Relaxed surfaces of Cu2SiSe3 (Cc)

Miller indices refer to the conventional cell with roughly a = 6.7 Å, b = 11.8 Å, c = 13.4 Å, beta = 107.8°. A slab's termination, or an adsorbate's site, needn't be the most stable one. Unless it was free, the lattice is the bulk crystal's, which may come from another functional.

A (11-1) slab (16 Cu, 24 Se and 8 Si atoms), relaxed in r2SCAN with the first 18 atoms held:
48
Lattice="6.7371 0 0 1.1756 12.8521 0 0 0 25.3304" pbc="T T F"
Si 3.942 5.985 10.646
Se 4.055 8.374 10.977
Cu 1.789 9.249 11.001
Se 1.775 11.594 11.428
Cu 6.265 12.403 11.527
Se 5.149 1.914 11.918
Cu 2.891 2.668 11.954
Se 2.858 5.015 12.371
Cu 0.596 5.792 12.53
Se 7.335 8.156 12.8
Si 5.186 8.804 13.049
Se 5.143 11.206 13.336
Cu 2.894 12.062 13.495
Se 1.814 1.565 13.818
Cu 6.325 2.388 13.975
Se 6.291 4.734 14.407
Cu 4.026 5.511 14.396
Se 3.988 7.884 14.733
Se 3.626 8.919 6.79
Se 1.785 12.126 7.696
Se 5.218 2.537 8.023
Si 2.155 9.836 8.089
Cu 5.324 0.242 8.437
Se 3.027 5.758 8.614
Cu 4.508 9.65 8.847
Cu 3.245 3.441 8.923
Se 7.068 8.847 8.954
Cu 0.974 6.635 9.301
Se 4.926 11.87 9.601
Si 2.791 12.655 9.723
Se 1.613 2.146 9.985
Si 6.052 2.865 10.075
Se 6.208 5.227 10.497
Cu 1.566 8.526 14.977
Se 1.665 10.932 15.218
Si 6.242 11.599 15.459
Se 5.017 1.167 15.626
Si 2.745 1.914 15.845
Se 2.787 4.296 16.045
Cu 5.786 8.532 16.17
Si 0.546 5.225 16.428
Cu 3.259 11.776 16.688
Se 0.933 7.378 16.954
Cu 6.495 2.115 17.175
Se 5.265 10.651 17.203
Cu 4.519 4.323 17.46
Se 1.837 1.045 17.676
Se 6.56 4.187 18.331

A (010) slab (16 Cu, 24 Se and 8 Si atoms), relaxed in r2SCAN:
48
Lattice="6.6865 0 0 2.3689 12.6865 0 0 0 24.0728" pbc="T T F"
Se 5.914 0.637 6.588
Si 7.809 6.506 7.047
Se 3.362 7.034 7.001
Se 5.731 10.407 7.216
Se 0.98 4.023 7.32
Cu 3.957 0.137 7.666
Cu 5.575 2.565 7.724
Cu 3.741 9.198 7.759
Cu 6.366 0.156 8.838
Cu 4.453 6.518 9.04
Si 6.819 9.68 9.021
Se 2.193 0.894 9.104
Se 4.362 4.055 9.073
Si 2.192 3.334 9.156
Se 6.764 7.315 9.178
Se 2.287 10.399 9.165
Si 3.365 0.14 11.037
Se 5.533 0.82 11.018
Cu 5.484 3.211 10.999
Se 1.081 3.985 11.032
Se 5.673 10.429 11.019
Cu 7.861 6.368 11.098
Cu 3.398 9.538 11.101
Se 3.448 7.14 11.151
Se 2.264 0.797 12.922
Cu 6.676 0.025 12.974
Cu 2.213 3.195 12.972
Si 4.55 6.484 13.035
Se 2.265 10.328 13.041
Se 4.488 4.086 13.054
Se 6.717 7.164 13.055
Cu 6.668 9.554 13.074
Se 5.579 0.971 14.895
Se 1.103 4.056 14.908
Si 3.377 9.678 14.917
Cu 3.268 0.175 15.033
Se 3.378 7.237 14.969
Se 5.546 10.398 15
Si 5.634 3.337 15.052
Cu 7.551 6.5 15.235
Cu 2.557 2.855 16.314
Cu 6.76 8.908 16.349
Cu 5.141 6.48 16.407
Se 2.165 10.366 16.753
Se 4.547 4.064 16.857
Si 6.625 0.163 17.025
Se 2.178 0.691 17.072
Se 7.098 6.98 17.485

A (11-1) slab (32 Cu, 48 Se and 16 Si atoms), relaxed in r2SCAN with the first 36 atoms held:
96
Lattice="12.9058 0 0 -1.2273 13.4181 0 0 0 25.6006" pbc="T T F"
Se 5.789 4.493 10.739
Se 5.175 11.202 10.739
Si 6.933 0.109 10.916
Si 6.32 6.818 10.916
Se 9.323 0.214 11.247
Se 8.709 6.923 11.247
Cu 9.987 2.55 11.271
Cu 9.374 9.259 11.271
Se 12.321 2.778 11.699
Se 11.708 9.487 11.699
Cu 0.016 5.089 11.797
Cu -0.598 11.798 11.797
Cu 3.534 0.854 12.224
Se 2.375 5.245 12.188
Cu 2.921 7.563 12.224
Se 1.762 11.954 12.188
Se 5.868 1.1 12.641
Se 5.255 7.809 12.641
Cu 6.436 3.423 12.8
Cu 5.822 10.132 12.8
Se 8.79 3.637 13.071
Se 8.177 10.346 13.071
Si 9.24 5.836 13.319
Si 8.626 12.545 13.319
Se 11.628 6.098 13.607
Se 11.014 12.807 13.607
Cu -0.017 1.706 13.765
Cu -0.631 8.415 13.765
Se 2.337 1.825 14.088
Se 1.724 8.534 14.088
Cu 2.954 4.117 14.245
Cu 2.34 10.827 14.245
Se 5.287 4.365 14.677
Cu 5.855 6.692 14.666
Se 4.674 11.074 14.677
Cu 5.241 13.401 14.666
Se 9.858 0.547 6.992
Se 9.726 7.29 7
Si 10.036 9.613 7.27
Se -0.511 9.557 7.88
Se -0.061 2.756 7.957
Cu 7.747 7.315 7.995
Si 10.608 2.071 8.324
Se 2.973 5.158 8.264
Se 2.441 11.974 8.298
Cu 0.68 4.889 8.703
Cu 0.154 11.658 8.678
Se 6.639 0.995 8.883
Se 5.791 7.862 8.955
Cu 3.47 7.257 9.1
Cu 9.384 13.094 9.062
Cu 4.356 0.599 9.208
Se 9.486 3.835 9.197
Cu 9.895 6.372 9.187
Se 8.999 10.58 9.197
Cu 6.811 9.928 9.478
Cu 7.318 3.115 9.563
Se 12.226 6.358 9.858
Si -0.136 8.573 9.916
Se 11.656 13.054 9.86
Si 0.547 1.835 9.988
Se 2.891 2.072 10.26
Si 3.394 4.411 10.341
Se 2.235 8.803 10.292
Si 2.8 11.143 10.334
Se 8.838 0.232 15.019
Se 8.225 6.95 15.016
Cu 9.252 2.68 15.233
Cu 8.624 9.43 15.254
Se 11.65 2.824 15.49
Se 11.036 9.548 15.481
Si 12.119 5.044 15.724
Si 11.534 11.771 15.72
Se 1.609 5.307 15.896
Se 1.011 12.012 15.905
Si 2.876 0.927 16.117
Si 2.186 7.642 16.119
Se 4.529 7.849 16.334
Se 5.201 0.965 16.497
Cu 8.975 5.196 16.451
Cu 8.381 11.931 16.472
Si 5.809 3.26 16.644
Si 5.201 10.254 16.766
Cu 12.63 1.308 16.962
Cu 11.999 8.028 16.964
Se 8.013 3.196 17.192
Se 7.399 9.948 17.232
Cu 2.698 3.913 17.431
Cu 2.093 10.575 17.439
Se 11.049 5.931 17.453
Se 10.462 12.636 17.462
Cu 4.687 6.072 17.685
Se 1.82 1.75 17.906
Se 1.187 8.457 17.937
Se 4.11 11.156 18.425
Se 4.775 4.022 18.548

A (110) slab (16 Cu, 24 Se and 8 Si atoms), relaxed in r2SCAN with the first 19 atoms held:
48
Lattice="6.7371 0 0 -2.1426 13.2287 0 0 0 25.1854" pbc="T T F"
Si 1.65 0.175 10.555
Se 2.858 6.116 10.681
Se 1.681 12.785 10.698
Cu 2.891 3.82 11.321
Cu 1.708 10.482 11.321
Se 5.149 3.124 11.616
Se 3.988 9.724 11.566
Cu 5.09 0.824 12.287
Cu 4.026 7.44 12.291
Se 0.599 0.053 12.548
Se -0.446 6.744 12.637
Cu -1.529 10.983 13.179
Cu -0.412 4.442 13.264
Se 1.814 3.633 13.479
Se 0.737 10.184 13.536
Cu 1.719 1.37 14.209
Si 0.624 7.888 14.273
Se 3.967 0.53 14.436
Se 2.891 7.144 14.433
Se 2.809 5.311 7.014
Se 5.172 2.077 7.826
Se 4.271 8.506 7.874
Cu 3.197 3.325 8.191
Cu 2.134 8.949 8.421
Si 3.946 6.152 8.674
Se -0.522 5.456 8.805
Se -1.522 12.116 8.823
Cu 5.351 0.095 9.035
Si 6.061 3.222 9.531
Si 5.1 9.87 9.602
Se 1.613 2.445 9.753
Se 0.47 9.078 9.906
Cu 0.574 6.74 10.462
Se 4.965 3.963 15.208
Si 2.746 4.828 15.164
Se 3.963 10.815 15.281
Si 1.781 11.53 15.254
Cu 4.331 8.569 15.603
Se 0.494 1.252 16.307
Si 5.005 1.776 16.258
Cu -0.124 5.148 16.263
Se -0.408 7.571 16.299
Cu -1.294 12.184 16.429
Cu -0.464 9.811 16.764
Cu 2.141 2.576 17.31
Se 1.952 4.915 17.25
Se 0.835 11.597 17.298
Se 4.09 1.695 18.217

A (13-1) slab (32 Cu, 48 Se and 16 Si atoms), relaxed in r2SCAN with the first 44 atoms held:
96
Lattice="11.6107 0 0 2.0464 12.7425 0 0 0 28.5633" pbc="T T F"
Se 0.969 2.129 11.322
Se 4.941 2.195 11.434
Se 8.795 2.237 11.432
Cu 4.913 9.36 11.942
Cu 12.759 9.309 11.985
Si 8.82 9.185 12.116
Se 8.833 11.602 12.235
Se 4.863 11.731 12.2
Se 12.723 11.679 12.241
Si 2.926 5.931 12.898
Cu 10.694 6.044 12.873
Cu 6.886 6.067 12.855
Se 10.752 8.419 13
Se 6.878 8.458 13.02
Se 3.052 8.33 13.132
Si 4.818 2.671 13.638
Cu 1.105 2.781 13.658
Cu 8.836 2.816 13.777
Se 4.918 5.073 13.906
Se 1.059 5.152 13.896
Se 8.781 5.188 14.027
Cu 5.017 12.281 14.525
Si 8.795 12.145 14.563
Cu 12.71 12.256 14.567
Se 6.804 1.814 14.676
Se 3.019 1.921 14.786
Se 10.775 1.88 14.787
Cu 6.983 8.994 15.339
Cu 10.748 9.044 15.295
Si 3.043 8.87 15.47
Se 3.056 11.286 15.588
Se 6.947 11.364 15.595
Se 10.697 11.416 15.553
Cu 4.918 5.728 16.226
Cu 1.11 5.752 16.209
Si 8.761 5.615 16.252
Se 4.976 8.104 16.354
Se 12.712 8.143 16.374
Se 8.887 8.015 16.486
Si 10.652 2.355 16.992
Cu 6.94 2.465 17.012
Cu 3.059 2.5 17.131
Se 6.893 4.837 17.25
Se 10.753 4.758 17.26
Se 8.718 6.09 7.275
Se 6.563 2.686 7.648
Cu 8.641 3.772 7.825
Se 10.768 2.729 8.071
Si 2.953 9.666 8.416
Se 10.578 12.101 8.512
Si 6.696 0.698 8.635
Cu 10.556 0.467 8.659
Se 6.771 12.394 8.697
Se 3.037 12.046 8.925
Si 8.667 6.238 9.425
Cu 10.669 9.958 9.389
Cu 6.83 10.182 9.389
Se 4.873 8.886 9.561
Se 12.695 8.851 9.615
Se 8.714 8.727 9.834
Cu 6.956 2.857 9.997
Cu 12.571 6.602 10.101
Cu 5.052 6.654 10.109
Si 10.595 3.024 10.254
Se 6.906 5.337 10.56
Se 10.628 5.414 10.589
Se 3 5.583 10.646
Cu 10.878 12.547 10.919
Cu 2.941 3.285 11.018
Cu 6.861 12.486 11.096
Si 2.966 12.453 11.179
Se 2.996 4.873 17.331
Si 2.933 11.716 17.926
Cu 10.83 11.961 17.922
Se 1.011 1.399 17.955
Cu 6.941 11.806 18.006
Se 5.084 1.481 18.096
Se 8.891 1.626 18.156
Cu 5.011 8.335 18.775
Cu 12.726 8.642 18.76
Si 8.883 8.698 18.842
Se 4.862 10.864 18.789
Se 8.919 10.959 18.999
Se 12.746 11.048 19.021
Cu 6.418 5.962 19.213
Cu 11.288 5.777 19.303
Si 2.897 5.556 19.547
Cu 1.924 2.379 19.932
Si 4.275 2.566 19.871
Se 3.018 7.749 19.94
Se 10.732 7.924 19.903
Se 7.033 8.02 19.997
Cu 5.145 12.513 20.275
Se 4.892 4.678 20.506
Se 1.179 4.542 20.61
Se 3.457 1.483 21.661
